Relaxed point defects in ZrBi (Fm-3m)

Each is one defect in a periodic cell, named by the atoms that it adds and removes. Nearby atoms may have rearranged, and its site needn't be the most stable one. Unless it was free, the lattice is the bulk crystal's, which may come from another functional.

One Zr vacancy (Bi27Zr26), relaxed in r2SCAN+rVV10:
53
Lattice="8.9397 0 -8.9397 0 -8.9397 -8.9397 -17.8793 17.8793 17.8793" pbc="T T T"
Zr 2.953 -5.987 -8.94
Bi 2.991 -2.991 -8.94
Zr 5.987 -2.953 -8.94
Zr 0 -5.987 -5.987
Zr 2.922 -2.922 -6.017
Zr 5.987 0 -5.987
Bi 0 -2.991 -5.948
Zr 0 0 -5.897
Bi 2.991 0 -5.948
Bi -3.009 -3.009 -3.009
Zr 0 -2.953 -2.953
Zr -2.953 0 -2.953
Zr 2.953 0 -2.953
Bi -3.009 3.009 -3.009
Zr 0 2.953 -2.953
Bi 3.009 3.009 -3.009
Bi 0 0 -2.798
Zr -5.897 0 0
Bi -2.798 0 0
Bi 0 2.798 0
Bi -5.948 2.991 0
Zr -2.953 2.953 0
Bi -2.991 5.948 0
Zr 0 5.897 0
Zr -5.987 5.987 0
Bi -8.94 8.94 2.798
Zr -6.017 2.922 2.922
Zr -2.922 6.017 2.922
Bi -8.94 2.991 2.991
Bi -3.009 3.009 3.009
Bi -5.931 5.931 3.009
Zr -8.94 5.987 2.953
Zr -5.987 8.94 2.953
Bi -2.991 8.94 2.991
Bi -8.94 5.948 5.948
Bi -11.931 8.94 5.948
Zr -8.94 8.94 5.897
Bi -5.948 8.94 5.948
Bi -8.94 11.931 5.948
Zr -11.862 6.017 6.017
Zr -6.017 6.017 6.017
Zr -11.862 11.862 6.017
Zr -6.017 11.862 6.017
Bi -15.081 8.94 8.94
Zr -11.982 8.94 8.94
Bi -8.94 8.94 8.94
Bi -11.931 11.931 8.94
Zr -8.94 11.982 8.94
Bi -8.94 15.081 8.94
Bi -14.87 11.949 11.949
Zr -11.862 11.862 11.862
Bi -11.949 14.87 11.949
Bi -14.87 14.87 14.87

One Bi vacancy (Bi26Zr27), relaxed in r2SCAN+rVV10:
53
Lattice="8.9397 0 -8.9397 0 -8.9397 -8.9397 -17.8793 17.8793 17.8793" pbc="T T T"
Zr 5.799 -5.96 -12.08
Bi 2.98 -5.96 -11.628
Bi 2.98 -2.934 -8.986
Zr 0.061 -3.041 -8.878
Bi -2.688 -5.96 -5.96
Bi -0.046 -2.934 -5.96
Bi 2.98 -0.292 -5.96
Bi -2.934 -0.046 -5.96
Zr 0.16 0.16 -5.96
Zr 5.799 0.16 -5.96
Zr 2.98 0.16 -3.14
Zr 0.16 2.98 -3.14
Bi -2.966 -2.966 -2.966
Bi -0.014 -0.014 -2.966
Zr -3.041 0.061 -3.041
Bi -5.96 -0.046 -2.934
Bi -2.934 2.98 -2.934
Bi -5.96 2.98 -0.292
Bi -2.966 -0.014 -0.014
Bi -0.046 2.98 -0.046
Bi -2.966 5.974 -0.014
Zr -5.96 0.16 0.16
Zr -8.779 2.98 0.16
Zr -3.14 2.98 0.16
Zr -5.96 5.799 0.16
Bi -9.231 2.98 2.98
Zr -5.96 2.98 2.98
Zr -8.779 5.799 2.98
Zr -3.14 5.799 2.98
Bi -11.873 6.006 2.98
Bi -5.96 6.251 2.98
Bi -8.986 8.894 2.98
Zr -5.96 9.712 2.98
Zr -5.96 11.92 5.188
Zr -5.96 5.799 5.799
Zr -11.981 5.898 5.898
Zr -8.878 9.001 5.898
Bi -14.899 6.006 6.006
Bi -8.954 5.974 5.974
Bi -11.906 8.926 5.974
Bi -8.986 11.92 6.006
Bi -14.899 8.894 8.894
Bi -8.954 8.926 8.926
Bi -11.873 11.92 8.894
Bi -8.954 14.913 8.926
Zr -17.818 9.001 9.001
Zr -11.981 9.001 9.001
Zr -11.981 14.838 9.001
Zr -14.899 11.92 9.712
Zr -17.107 11.92 11.92
Zr -12.692 11.92 11.92
Zr -14.899 14.127 11.92
Zr -17.818 14.838 14.838
